Relaxed structures from a DFT study of these cases:
- a single W adatom on θ-TaN(0001), with a full layer of NH in the places of the next N
- a 2-atom W cluster on θ-TaN(0001), with a full layer of NH in the places of the next N
- a 3-atom W cluster on θ-TaN(0001), with a full layer of NH in the places of the next N
- a 4-atom W cluster on θ-TaN(0001), with a full layer of NH in the places of the next N
- a 5-atom W cluster on θ-TaN(0001), with a full layer of NH in the places of the next N
- a 6-atom W cluster on θ-TaN(0001), with a full layer of NH in the places of the next N

They can include metastable forms and reference structures, such as a clean host or a free molecule. Learned potentials proposed many of the starting structures, and made any amorphous part.

A slab (H12N48Ta48W5, net moment 3.3 μB), relaxed in r2SCAN+rVV10 with the first 36 atoms held:
113
Lattice="10.1499 0 0 -5.0749 8.79 0 0 0 29.4" pbc="T T F"
Ta 0 0 2
Ta 5.075 0 2
Ta 2.537 1.465 2
Ta 7.612 1.465 2
Ta 0 2.93 2
Ta 5.075 2.93 2
Ta -2.538 4.395 2
Ta 2.537 4.395 2
Ta 0 5.86 2
Ta 5.075 5.86 2
Ta -2.538 7.325 2
Ta 2.537 7.325 2
N 3.383 0 3.44
N 8.458 0 3.44
N 0.846 1.465 3.44
N 5.921 1.465 3.44
N -1.692 2.93 3.44
N 3.383 2.93 3.44
N 0.846 4.395 3.44
N 5.921 4.395 3.44
N -1.692 5.86 3.44
N 3.383 5.86 3.44
N -4.229 7.325 3.44
N 0.846 7.325 3.44
Ta 0 0 4.88
Ta 5.075 0 4.88
Ta 2.537 1.465 4.88
Ta 7.612 1.465 4.88
Ta 0 2.93 4.88
Ta 5.075 2.93 4.88
Ta -2.538 4.395 4.88
Ta 2.537 4.395 4.88
Ta 0 5.86 4.88
Ta 5.075 5.86 4.88
Ta -2.538 7.325 4.88
Ta 2.537 7.325 4.88
N 3.382 0.002 6.314
N 0.848 1.465 6.314
N 5.919 1.469 6.318
N 3.385 2.934 6.324
N 8.454 2.932 6.317
N 0.85 4.395 6.318
N 5.919 4.395 6.324
N -1.693 5.856 6.318
N 3.383 5.859 6.324
N 0.849 7.323 6.317
N 5.92 7.324 6.317
N 3.38 8.787 6.318
Ta 5.076 0 7.757
Ta 10.146 0.001 7.756
Ta 2.54 1.469 7.766
Ta 7.609 1.463 7.764
Ta -0.001 2.931 7.757
Ta 5.076 2.935 7.783
Ta 2.541 4.399 7.783
Ta 7.607 4.393 7.777
Ta 0 5.856 7.764
Ta 5.074 5.859 7.768
Ta -2.535 7.323 7.756
Ta 2.538 7.319 7.777
N 0.848 1.452 9.171
N 5.921 1.475 9.182
N 3.389 2.941 9.216
N 8.442 2.925 9.181
N 0.854 4.401 9.182
N 5.922 4.398 9.211
N -1.697 5.852 9.187
N 3.385 5.862 9.211
N -4.219 7.343 9.156
N 0.849 7.309 9.181
N -1.704 8.785 9.171
N 3.379 8.781 9.187
Ta 10.133 0.026 10.62
Ta 7.609 1.431 10.627
Ta 2.545 1.478 10.636
Ta 0.001 2.911 10.603
Ta -0.028 5.84 10.627
Ta 5.123 5.943 10.611
Ta -2.506 7.324 10.62
Ta -0.017 8.782 10.603
Ta 5.101 2.91 10.703
Ta 7.625 4.338 10.702
Ta 2.507 4.407 10.703
Ta 2.482 7.307 10.702
N 3.387 0.01 11.866
N 5.911 1.383 11.868
N 0.853 1.474 11.866
N -1.622 2.855 11.866
N 0.779 4.346 11.868
N 0.746 7.348 11.866
N 3.394 2.949 12.027
N -1.711 5.848 12.04
N 3.382 8.767 12.04
N -4.122 7.511 12.072
N 6.269 3.884 12.416
N 2.767 5.906 12.416
H -3.681 8.274 12.619
H 8.223 0.616 12.807
H -1.041 5.964 12.807
H 5.828 1.326 12.876
H 0.764 1.51 12.876
H 3.112 2.461 12.88
H -1.537 2.914 12.874
H 0.771 4.246 12.876
H 0.754 7.451 12.874
H -1.612 8.742 12.876
H 6.638 3.112 12.962
W 4.397 4.686 12.966
H 1.913 5.84 12.962
W 6.63 5.819 13.147
W 4.261 7.187 13.147
W 5.888 7.268 15.098
W 4.765 5.324 15.272

A slab (H12N48Ta48W5), relaxed in RPBE with the first 36 atoms held:
113
Lattice="10.1499 0 0 -5.0749 8.79 0 0 0 29.4" pbc="T T F"
Ta 0 0 2
Ta 5.075 0 2
Ta 2.537 1.465 2
Ta 7.612 1.465 2
Ta 0 2.93 2
Ta 5.075 2.93 2
Ta -2.538 4.395 2
Ta 2.537 4.395 2
Ta 0 5.86 2
Ta 5.075 5.86 2
Ta -2.538 7.325 2
Ta 2.537 7.325 2
N 3.383 0 3.44
N 8.458 0 3.44
N 0.846 1.465 3.44
N 5.921 1.465 3.44
N -1.692 2.93 3.44
N 3.383 2.93 3.44
N 0.846 4.395 3.44
N 5.921 4.395 3.44
N -1.692 5.86 3.44
N 3.383 5.86 3.44
N -4.229 7.325 3.44
N 0.846 7.325 3.44
Ta 0 0 4.88
Ta 5.075 0 4.88
Ta 2.537 1.465 4.88
Ta 7.612 1.465 4.88
Ta 0 2.93 4.88
Ta 5.075 2.93 4.88
Ta -2.538 4.395 4.88
Ta 2.537 4.395 4.88
Ta 0 5.86 4.88
Ta 5.075 5.86 4.88
Ta -2.538 7.325 4.88
Ta 2.537 7.325 4.88
N 3.382 0.001 6.335
N 0.847 1.464 6.335
N 5.919 1.469 6.339
N 3.385 2.934 6.345
N 8.455 2.932 6.338
N 0.85 4.395 6.339
N 5.92 4.395 6.344
N -1.694 5.856 6.339
N 3.383 5.859 6.344
N 0.849 7.323 6.338
N 5.919 7.323 6.337
N 3.381 8.787 6.339
Ta 5.076 0 7.802
Ta 10.147 0.001 7.802
Ta 2.539 1.468 7.809
Ta 7.609 1.464 7.809
Ta -0.001 2.931 7.801
Ta 5.075 2.935 7.827
Ta 2.541 4.398 7.827
Ta 7.607 4.393 7.822
Ta 0 5.857 7.809
Ta 5.074 5.86 7.81
Ta -2.536 7.323 7.802
Ta 2.538 7.32 7.822
N 0.847 1.451 9.236
N 5.923 1.476 9.247
N 8.441 2.927 9.247
N 0.854 4.403 9.247
N -4.22 7.342 9.229
N 0.851 7.309 9.247
N -1.705 8.784 9.236
N 3.39 2.941 9.28
N 5.922 4.397 9.27
N -1.699 5.854 9.253
N 3.384 5.863 9.27
N 3.381 8.781 9.253
Ta 10.136 0.018 10.715
Ta 7.613 1.43 10.711
Ta 2.547 1.481 10.718
Ta 0.002 2.914 10.684
Ta -0.031 5.843 10.711
Ta 5.109 5.92 10.691
Ta -2.515 7.322 10.715
Ta -0.015 8.783 10.684
Ta 5.105 2.924 10.798
Ta 7.612 4.343 10.804
Ta 2.517 4.418 10.798
Ta 2.492 7.299 10.804
N 3.39 0.015 11.966
N 5.912 1.381 11.972
N 0.855 1.478 11.966
N -1.617 2.853 11.971
N 0.777 4.346 11.972
N 0.742 7.351 11.971
N 3.391 2.944 12.142
N -1.718 5.854 12.164
N -4.114 7.525 12.219
N 3.391 8.765 12.164
N 6.282 3.882 12.57
N 2.758 5.917 12.57
H -3.67 8.293 12.761
H 8.216 0.618 12.927
H -1.036 5.959 12.927
H 5.835 1.316 12.986
H 0.772 1.516 12.982
H 3.112 2.46 13.001
H -1.527 2.896 12.984
H 0.759 4.246 12.986
H 0.734 7.451 12.984
H -1.61 8.752 12.982
H 6.647 3.107 13.127
W 4.396 4.684 13.12
H 1.905 5.845 13.127
W 6.62 5.828 13.336
W 4.275 7.182 13.336
W 5.869 7.235 15.345
W 4.731 5.264 15.479

A slab (H12N48Ta48W6, net moment 1.6 μB), relaxed in PBEsol with the first 36 atoms held:
114
Lattice="10.1499 0 0 -5.0749 8.79 0 0 0 29.4" pbc="T T F"
Ta 0 0 2
Ta 5.075 0 2
Ta 2.537 1.465 2
Ta 7.612 1.465 2
Ta 0 2.93 2
Ta 5.075 2.93 2
Ta -2.538 4.395 2
Ta 2.537 4.395 2
Ta 0 5.86 2
Ta 5.075 5.86 2
Ta -2.538 7.325 2
Ta 2.537 7.325 2
N 3.383 0 3.44
N 8.458 0 3.44
N 0.846 1.465 3.44
N 5.921 1.465 3.44
N -1.692 2.93 3.44
N 3.383 2.93 3.44
N 0.846 4.395 3.44
N 5.921 4.395 3.44
N -1.692 5.86 3.44
N 3.383 5.86 3.44
N -4.229 7.325 3.44
N 0.846 7.325 3.44
Ta 0 0 4.88
Ta 5.075 0 4.88
Ta 2.537 1.465 4.88
Ta 7.612 1.465 4.88
Ta 0 2.93 4.88
Ta 5.075 2.93 4.88
Ta -2.538 4.395 4.88
Ta 2.537 4.395 4.88
Ta 0 5.86 4.88
Ta 5.075 5.86 4.88
Ta -2.538 7.325 4.88
Ta 2.537 7.325 4.88
N 3.384 0 6.313
N 8.458 0.002 6.314
N 0.844 1.467 6.313
N 5.923 1.464 6.311
N -1.692 2.929 6.315
N 3.382 2.93 6.311
N 0.845 4.395 6.314
N 5.922 4.395 6.31
N -1.691 5.859 6.311
N 3.382 5.86 6.311
N -4.229 7.327 6.31
N 0.847 7.324 6.312
Ta 5.076 5.861 7.748
Ta -2.536 7.326 7.749
Ta 0.002 0.003 7.758
Ta 2.534 1.466 7.757
Ta 7.612 1.464 7.764
Ta -0.003 2.931 7.765
Ta 5.074 2.923 7.751
Ta 2.535 4.395 7.756
Ta 7.611 4.394 7.754
Ta 0 5.861 7.758
Ta 2.54 7.327 7.758
Ta 0.004 8.787 7.757
N 3.388 0.012 9.174
N 8.468 0.008 9.179
N 5.916 1.449 9.172
N 0.841 1.468 9.176
N 3.38 2.922 9.168
N 8.452 2.934 9.182
N 0.834 4.402 9.174
N 5.917 4.391 9.159
N -1.699 5.862 9.167
N 3.391 5.863 9.162
N -4.219 7.324 9.164
N 0.851 7.321 9.174
Ta 2.511 1.475 10.624
Ta 7.611 1.477 10.646
Ta 5.071 2.938 10.593
Ta -0.004 2.962 10.644
Ta 2.54 4.4 10.62
Ta 7.602 4.392 10.62
Ta -0.033 5.853 10.619
Ta 5.065 5.851 10.597
Ta -2.532 7.323 10.595
Ta 2.576 7.34 10.627
Ta 0.009 8.755 10.616
Ta 5.088 8.765 10.618
N 8.48 0.018 11.877
N 3.425 0.088 11.89
N -1.693 2.956 11.885
N 3.392 2.952 11.851
N 0.869 4.421 11.886
N 5.917 4.405 11.862
N 3.398 5.852 11.857
N 5.934 1.388 12
N 0.941 7.259 12.023
N 0.8 1.472 12.064
N -1.643 5.987 12.113
N -4.176 7.385 12.058
H -0.197 1.152 12.315
H 1.063 6.206 12.266
H 5.204 2.112 12.398
H 5.777 6.389 12.425
H -2.308 8.157 12.392
H -2.123 5.122 12.53
H 8.457 2.915 12.909
H 3.353 2.963 12.878
H 0.817 4.321 12.906
H 5.845 4.306 12.88
H 3.415 5.838 12.882
H 3.332 8.714 12.9
W 3.601 0.329 13.954
W 5.965 1.021 14.015
W 1.292 1.248 14.042
W 0.753 7.556 14.002
W -1.596 6.706 14.117
W -3.884 7.779 14.095

A slab (H12N48Ta48W6), relaxed in PBEsol with the first 36 atoms held:
114
Lattice="10.1499 0 0 -5.0749 8.79 0 0 0 29.4" pbc="T T F"
Ta 0 0 2
Ta 5.075 0 2
Ta 2.537 1.465 2
Ta 7.612 1.465 2
Ta 0 2.93 2
Ta 5.075 2.93 2
Ta -2.538 4.395 2
Ta 2.537 4.395 2
Ta 0 5.86 2
Ta 5.075 5.86 2
Ta -2.538 7.325 2
Ta 2.537 7.325 2
N 3.383 0 3.44
N 8.458 0 3.44
N 0.846 1.465 3.44
N 5.921 1.465 3.44
N -1.692 2.93 3.44
N 3.383 2.93 3.44
N 0.846 4.395 3.44
N 5.921 4.395 3.44
N -1.692 5.86 3.44
N 3.383 5.86 3.44
N -4.229 7.325 3.44
N 0.846 7.325 3.44
Ta 0 0 4.88
Ta 5.075 0 4.88
Ta 2.537 1.465 4.88
Ta 7.612 1.465 4.88
Ta 0 2.93 4.88
Ta 5.075 2.93 4.88
Ta -2.538 4.395 4.88
Ta 2.537 4.395 4.88
Ta 0 5.86 4.88
Ta 5.075 5.86 4.88
Ta -2.538 7.325 4.88
Ta 2.537 7.325 4.88
N 3.382 0.001 6.317
N 8.456 0.004 6.311
N 0.85 1.465 6.311
N 5.92 1.466 6.317
N 3.385 2.926 6.317
N 8.454 2.928 6.31
N 0.847 4.396 6.308
N 5.919 4.391 6.311
N -1.694 5.863 6.312
N 3.382 5.859 6.308
N -4.226 7.327 6.311
N 0.845 7.326 6.311
Ta -0.001 2.929 7.746
Ta -0.002 5.858 7.749
Ta 5.076 5.86 7.746
Ta 2.539 7.326 7.749
Ta -0.001 0.003 7.752
Ta 5.075 0.001 7.753
Ta 2.54 1.462 7.772
Ta 7.608 1.466 7.765
Ta 5.076 2.927 7.771
Ta 2.54 4.389 7.755
Ta 7.61 4.397 7.754
Ta -2.538 7.328 7.766
N 0.856 7.313 9.146
N 8.452 0.005 9.166
N 0.85 1.457 9.161
N 5.92 1.465 9.181
N 3.393 2.919 9.192
N 8.444 2.933 9.162
N 0.849 4.407 9.154
N 5.925 4.385 9.165
N -1.695 5.867 9.17
N 3.369 5.864 9.157
N -4.226 7.339 9.16
N -1.691 8.788 9.182
Ta 10.118 0.011 10.598
Ta 0.002 2.945 10.579
Ta -2.532 4.426 10.605
Ta 2.548 4.373 10.61
Ta -0.006 5.842 10.606
Ta 5.059 5.864 10.579
Ta 2.56 7.326 10.611
Ta 0.018 8.742 10.579
Ta 2.496 1.431 10.688
Ta 7.617 1.515 10.677
Ta 5.114 2.942 10.682
Ta -2.585 7.345 10.684
N 0.77 1.504 11.843
N -1.619 2.993 11.839
N 0.854 4.385 11.834
N 5.921 4.469 11.841
N 3.391 5.845 11.834
N 5.826 7.295 11.837
N 8.438 0.007 11.981
N 3.385 2.912 11.982
N -1.685 5.878 11.996
N 0.997 7.089 12.064
N 6.313 1.967 12.402
N -2.338 8.731 12.394
H 1.384 6.339 12.687
W 4.402 1.188 12.844
H -1.897 5.277 12.809
H 4.044 8.751 12.756
H 0.766 1.593 12.861
H -1.543 2.912 12.856
H 3.108 3.381 12.857
H 0.759 4.382 12.855
H 5.846 4.521 12.858
H 3.449 5.909 12.854
H 5.832 7.197 12.854
H 6.713 2.728 12.961
H -3.185 8.762 12.97
W -0.769 7.494 13.083
W 6.648 0.044 13.19
W 4.795 0.623 15.272
W 0.276 7.152 15.314
W 7.127 0.038 15.56

A slab (H12N48Ta48W6), relaxed in PBEsol with the first 36 atoms held:
114
Lattice="10.1499 0 0 -5.0749 8.79 0 0 0 29.4" pbc="T T F"
Ta 0 0 2
Ta 5.075 0 2
Ta 2.537 1.465 2
Ta 7.612 1.465 2
Ta 0 2.93 2
Ta 5.075 2.93 2
Ta -2.538 4.395 2
Ta 2.537 4.395 2
Ta 0 5.86 2
Ta 5.075 5.86 2
Ta -2.538 7.325 2
Ta 2.537 7.325 2
N 3.383 0 3.44
N 8.458 0 3.44
N 0.846 1.465 3.44
N 5.921 1.465 3.44
N -1.692 2.93 3.44
N 3.383 2.93 3.44
N 0.846 4.395 3.44
N 5.921 4.395 3.44
N -1.692 5.86 3.44
N 3.383 5.86 3.44
N -4.229 7.325 3.44
N 0.846 7.325 3.44
Ta 0 0 4.88
Ta 5.075 0 4.88
Ta 2.537 1.465 4.88
Ta 7.612 1.465 4.88
Ta 0 2.93 4.88
Ta 5.075 2.93 4.88
Ta -2.538 4.395 4.88
Ta 2.537 4.395 4.88
Ta 0 5.86 4.88
Ta 5.075 5.86 4.88
Ta -2.538 7.325 4.88
Ta 2.537 7.325 4.88
N 0.842 1.465 6.315
N 5.922 1.465 6.307
N -1.688 2.931 6.313
N 3.381 2.933 6.309
N 0.843 4.392 6.316
N 5.92 4.398 6.309
N -1.691 5.86 6.312
N 3.383 5.86 6.313
N 0.846 7.322 6.31
N 5.918 7.328 6.315
N -1.693 8.788 6.31
N 3.387 8.789 6.313
Ta 5.076 -0.001 7.747
Ta 2.534 1.466 7.744
Ta 5.076 2.931 7.746
Ta 0.002 0.003 7.772
Ta 7.614 1.465 7.751
Ta 0.002 2.927 7.773
Ta -2.538 4.396 7.753
Ta 2.533 4.396 7.759
Ta -0.001 5.855 7.761
Ta 5.074 5.865 7.759
Ta -2.541 7.324 7.756
Ta 2.537 7.325 7.755
N 3.39 -0.001 9.131
N 5.924 1.461 9.149
N 3.39 2.937 9.139
N 8.464 0.004 9.172
N 0.845 1.465 9.188
N -1.691 2.928 9.17
N 0.843 4.381 9.181
N 5.908 4.394 9.163
N 3.381 5.846 9.175
N -1.695 5.873 9.171
N -4.233 7.338 9.176
N 0.832 7.324 9.165
Ta 2.619 1.47 10.562
Ta 7.604 1.465 10.595
Ta 5.103 2.945 10.602
Ta 2.55 4.403 10.641
Ta 7.596 4.412 10.61
Ta -0.011 5.842 10.622
Ta 5.063 5.872 10.617
Ta -2.533 7.325 10.629
Ta 2.523 7.309 10.612
Ta 0.027 8.772 10.616
Ta 10.102 0.011 10.683
Ta -0.056 2.906 10.682
N 5.925 4.418 11.849
N 5.889 1.453 11.948
N 3.474 2.948 11.941
N 8.377 2.959 11.855
N -1.689 5.857 11.853
N 3.393 5.873 11.858
N 0.85 7.288 11.856
N -1.62 8.779 11.875
N 3.303 8.755 11.855
N 0.838 4.37 12.016
N -4.205 7.367 12.01
N 0.251 1.424 12.377
H 6.672 1.456 12.633
H 0.62 4.985 12.817
H 5.762 6.702 12.783
W 1.785 2.688 12.901
H 8.365 3.062 12.871
H 5.864 4.299 12.865
H 3.376 5.834 12.878
H -1.723 5.932 12.874
H 0.799 7.38 12.874
H 3.307 8.657 12.872
W 1.863 0.157 13.033
H -0.575 1.459 12.993
W 4.236 1.47 13.247
H 5.173 2.755 14.207
W -2.077 8.506 15.241
W 2.225 1.966 15.309
W 4.567 1.68 15.62
H -2.57 7.093 16.219

A slab (H12N48Ta48W6, net moment 5.4 μB), relaxed in r2SCAN+rVV10 with the first 36 atoms held:
114
Lattice="10.1499 0 0 -5.0749 8.79 0 0 0 29.4" pbc="T T F"
Ta 0 0 2
Ta 5.075 0 2
Ta 2.537 1.465 2
Ta 7.612 1.465 2
Ta 0 2.93 2
Ta 5.075 2.93 2
Ta -2.538 4.395 2
Ta 2.537 4.395 2
Ta 0 5.86 2
Ta 5.075 5.86 2
Ta -2.538 7.325 2
Ta 2.537 7.325 2
N 3.383 0 3.44
N 8.458 0 3.44
N 0.846 1.465 3.44
N 5.921 1.465 3.44
N -1.692 2.93 3.44
N 3.383 2.93 3.44
N 0.846 4.395 3.44
N 5.921 4.395 3.44
N -1.692 5.86 3.44
N 3.383 5.86 3.44
N -4.229 7.325 3.44
N 0.846 7.325 3.44
Ta 0 0 4.88
Ta 5.075 0 4.88
Ta 2.537 1.465 4.88
Ta 7.612 1.465 4.88
Ta 0 2.93 4.88
Ta 5.075 2.93 4.88
Ta -2.538 4.395 4.88
Ta 2.537 4.395 4.88
Ta 0 5.86 4.88
Ta 5.075 5.86 4.88
Ta -2.538 7.325 4.88
Ta 2.537 7.325 4.88
N 3.384 0 6.32
N 8.458 0.001 6.32
N 0.845 1.466 6.318
N 5.922 1.463 6.318
N -1.692 2.929 6.32
N 3.382 2.929 6.316
N 0.844 4.395 6.319
N 5.922 4.394 6.315
N -1.692 5.86 6.318
N 3.382 5.86 6.317
N -4.228 7.326 6.316
N 0.846 7.325 6.319
Ta 0.003 0.003 7.769
Ta 2.534 1.466 7.769
Ta 7.613 1.464 7.774
Ta -0.002 2.931 7.775
Ta 5.074 2.923 7.761
Ta 2.535 4.396 7.766
Ta 7.612 4.394 7.765
Ta 0 5.862 7.771
Ta 5.076 5.86 7.758
Ta -2.536 7.326 7.764
Ta 2.539 7.326 7.77
Ta 0.003 8.789 7.773
N 3.389 0.008 9.2
N 8.469 0.005 9.193
N 5.918 1.448 9.19
N 0.843 1.468 9.19
N 3.378 2.922 9.182
N 8.453 2.934 9.195
N 0.834 4.404 9.189
N 5.917 4.39 9.174
N -1.7 5.864 9.188
N 3.389 5.863 9.175
N -4.217 7.324 9.183
N 0.847 7.327 9.196
Ta 5.061 2.935 10.609
Ta 2.537 4.4 10.638
Ta 7.599 4.388 10.64
Ta 5.065 5.847 10.615
Ta -0.03 5.855 10.644
Ta -2.537 7.314 10.629
Ta 2.573 7.339 10.649
Ta 5.085 8.766 10.639
Ta 2.512 1.477 10.651
Ta 7.621 1.473 10.667
Ta -0.003 2.963 10.663
Ta 0.008 8.768 10.652
N 8.484 0.013 11.9
N 3.421 0.093 11.936
N -1.691 2.954 11.909
N 3.389 2.956 11.87
N 0.867 4.417 11.906
N 5.912 4.396 11.884
N 3.399 5.851 11.881
N 5.975 1.411 12.057
N 0.803 1.489 12.106
N 0.953 7.262 12.075
N -4.201 7.392 12.095
N -1.637 5.963 12.156
H 1.067 6.232 12.306
H -0.17 1.165 12.352
H 5.496 2.287 12.436
H -2.314 8.191 12.412
H 5.648 6.452 12.472
H -2.038 5.08 12.565
H 8.45 2.917 12.924
H 3.392 2.997 12.886
H 0.842 4.308 12.916
H 5.86 4.358 12.898
H 3.404 5.817 12.896
H 3.35 8.713 12.912
W 3.624 0.332 13.992
W 5.971 1.012 14.077
W 1.275 1.291 14.09
W -1.598 6.712 14.143
W 0.76 7.548 14.065
W -3.876 7.813 14.14

A slab (H12N48Ta48W6, net moment 1.6 μB), relaxed in RPBE with the first 36 atoms held:
114
Lattice="10.1499 0 0 -5.0749 8.79 0 0 0 29.4" pbc="T T F"
Ta 0 0 2
Ta 5.075 0 2
Ta 2.537 1.465 2
Ta 7.612 1.465 2
Ta 0 2.93 2
Ta 5.075 2.93 2
Ta -2.538 4.395 2
Ta 2.537 4.395 2
Ta 0 5.86 2
Ta 5.075 5.86 2
Ta -2.538 7.325 2
Ta 2.537 7.325 2
N 3.383 0 3.44
N 8.458 0 3.44
N 0.846 1.465 3.44
N 5.921 1.465 3.44
N -1.692 2.93 3.44
N 3.383 2.93 3.44
N 0.846 4.395 3.44
N 5.921 4.395 3.44
N -1.692 5.86 3.44
N 3.383 5.86 3.44
N -4.229 7.325 3.44
N 0.846 7.325 3.44
Ta 0 0 4.88
Ta 5.075 0 4.88
Ta 2.537 1.465 4.88
Ta 7.612 1.465 4.88
Ta 0 2.93 4.88
Ta 5.075 2.93 4.88
Ta -2.538 4.395 4.88
Ta 2.537 4.395 4.88
Ta 0 5.86 4.88
Ta 5.075 5.86 4.88
Ta -2.538 7.325 4.88
Ta 2.537 7.325 4.88
N 3.384 0 6.341
N 8.458 0.001 6.341
N 0.845 1.466 6.34
N 5.922 1.463 6.339
N -1.692 2.929 6.341
N 3.382 2.929 6.337
N 0.844 4.395 6.34
N 5.922 4.395 6.337
N -1.691 5.86 6.339
N 3.382 5.86 6.338
N -4.229 7.327 6.338
N 0.846 7.325 6.34
Ta 0.003 0.004 7.816
Ta 2.534 1.465 7.813
Ta 7.612 1.464 7.819
Ta -0.003 2.93 7.819
Ta 5.074 2.923 7.805
Ta -2.538 4.395 7.808
Ta 2.535 4.396 7.809
Ta 0 5.862 7.815
Ta 5.077 5.862 7.802
Ta -2.535 7.327 7.808
Ta 2.539 7.327 7.814
Ta 0.003 8.788 7.817
N 3.381 2.922 9.246
N 5.918 4.391 9.239
N 3.391 5.864 9.24
N -4.216 7.326 9.248
N 3.388 0.009 9.265
N 8.468 0.007 9.263
N 5.916 1.448 9.254
N 0.842 1.466 9.256
N 8.451 2.933 9.262
N 0.834 4.403 9.255
N -1.698 5.864 9.25
N 0.847 7.326 9.26
Ta 2.514 1.475 10.734
Ta 5.068 2.936 10.696
Ta 2.537 4.401 10.722
Ta 7.6 4.389 10.725
Ta -0.032 5.856 10.735
Ta 5.065 5.852 10.702
Ta -2.53 7.317 10.719
Ta 2.571 7.339 10.738
Ta -5.059 8.764 10.736
Ta 0.004 8.759 10.744
Ta 7.613 1.475 10.756
Ta -0.002 2.959 10.751
N 8.481 0.013 12.005
N -1.692 2.956 12.016
N 3.39 2.956 11.974
N 0.867 4.415 12.012
N 5.913 4.4 11.991
N 3.401 5.849 11.985
N 3.413 0.101 12.069
N 5.95 1.384 12.182
N 0.951 7.274 12.205
N -4.177 7.389 12.24
N 0.816 1.485 12.251
N -1.633 5.987 12.295
H 1.046 6.231 12.418
H -0.174 1.177 12.459
H 5.274 2.144 12.538
H -2.373 8.222 12.515
H 5.806 6.389 12.559
H -2.08 5.104 12.671
H 8.447 2.921 13.035
H 3.356 2.976 12.995
H 0.838 4.31 13.027
H 5.846 4.313 13.005
H 3.42 5.818 13.005
H 3.337 8.718 13.022
W 3.593 0.319 14.167
W 5.976 1.034 14.242
W 0.785 7.551 14.225
W 1.268 1.248 14.278
W -1.594 6.679 14.332
W -3.913 7.759 14.324

A slab (H12N48Ta48W6, net moment 3.2 μB), relaxed in r2SCAN+rVV10 with the first 36 atoms held:
114
Lattice="10.1499 0 0 -5.0749 8.79 0 0 0 29.4" pbc="T T F"
Ta 0 0 2
Ta 5.075 0 2
Ta 2.537 1.465 2
Ta 7.612 1.465 2
Ta 0 2.93 2
Ta 5.075 2.93 2
Ta -2.538 4.395 2
Ta 2.537 4.395 2
Ta 0 5.86 2
Ta 5.075 5.86 2
Ta -2.538 7.325 2
Ta 2.537 7.325 2
N 3.383 0 3.44
N 8.458 0 3.44
N 0.846 1.465 3.44
N 5.921 1.465 3.44
N -1.692 2.93 3.44
N 3.383 2.93 3.44
N 0.846 4.395 3.44
N 5.921 4.395 3.44
N -1.692 5.86 3.44
N 3.383 5.86 3.44
N -4.229 7.325 3.44
N 0.846 7.325 3.44
Ta 0 0 4.88
Ta 5.075 0 4.88
Ta 2.537 1.465 4.88
Ta 7.612 1.465 4.88
Ta 0 2.93 4.88
Ta 5.075 2.93 4.88
Ta -2.538 4.395 4.88
Ta 2.537 4.395 4.88
Ta 0 5.86 4.88
Ta 5.075 5.86 4.88
Ta -2.538 7.325 4.88
Ta 2.537 7.325 4.88
N 3.382 0.001 6.323
N 8.456 0.003 6.317
N 0.85 1.464 6.317
N 5.92 1.466 6.323
N 3.385 2.926 6.323
N 8.454 2.929 6.316
N 0.847 4.396 6.314
N 5.919 4.391 6.317
N -1.693 5.863 6.319
N 3.382 5.859 6.314
N -4.226 7.327 6.316
N 0.845 7.326 6.317
Ta -0.001 0.002 7.763
Ta 5.075 0.001 7.764
Ta 2.54 1.462 7.783
Ta 7.608 1.466 7.776
Ta -0.001 2.929 7.757
Ta 5.076 2.926 7.782
Ta 2.54 4.39 7.766
Ta 7.61 4.397 7.765
Ta -0.002 5.859 7.761
Ta 5.076 5.86 7.758
Ta -2.537 7.329 7.778
Ta 2.538 7.326 7.76
N 8.45 0.004 9.185
N 0.851 1.456 9.178
N 5.919 1.463 9.201
N 3.393 2.918 9.212
N 8.444 2.934 9.178
N 0.85 4.407 9.171
N 5.925 4.384 9.181
N -1.693 5.87 9.188
N 3.368 5.864 9.174
N -4.226 7.34 9.177
N 0.855 7.313 9.169
N -1.691 8.789 9.205
Ta 10.116 0.012 10.62
Ta 0.002 2.946 10.602
Ta -2.532 4.429 10.628
Ta 2.549 4.372 10.633
Ta -0.005 5.838 10.629
Ta 5.059 5.864 10.602
Ta 2.563 7.325 10.634
Ta 0.02 8.742 10.602
Ta 2.493 1.436 10.709
Ta 7.621 1.519 10.7
Ta 5.115 2.947 10.705
Ta -2.591 7.343 10.708
N 0.768 1.506 11.869
N -1.616 2.998 11.863
N 0.857 4.38 11.86
N 5.922 4.473 11.867
N 3.393 5.841 11.861
N 5.818 7.295 11.862
N 8.43 0.007 12.016
N 3.391 2.907 12.018
N -1.685 5.883 12.035
N 0.99 7.097 12.108
N 6.314 1.962 12.437
N -2.329 8.724 12.426
H 1.393 6.347 12.691
H -1.896 5.275 12.831
H 4.037 8.754 12.776
W 4.41 1.172 12.893
H 0.758 1.595 12.878
H -1.535 2.927 12.872
H 3.117 3.377 12.882
H 0.768 4.354 12.872
H 5.849 4.53 12.876
H 3.466 5.896 12.872
H 5.813 7.199 12.87
H 6.7 2.717 12.993
H -3.163 8.763 13.002
W -0.767 7.489 13.137
W 6.652 0.049 13.248
W 4.797 0.641 15.333
W 0.269 7.167 15.382
W 7.131 0.029 15.617
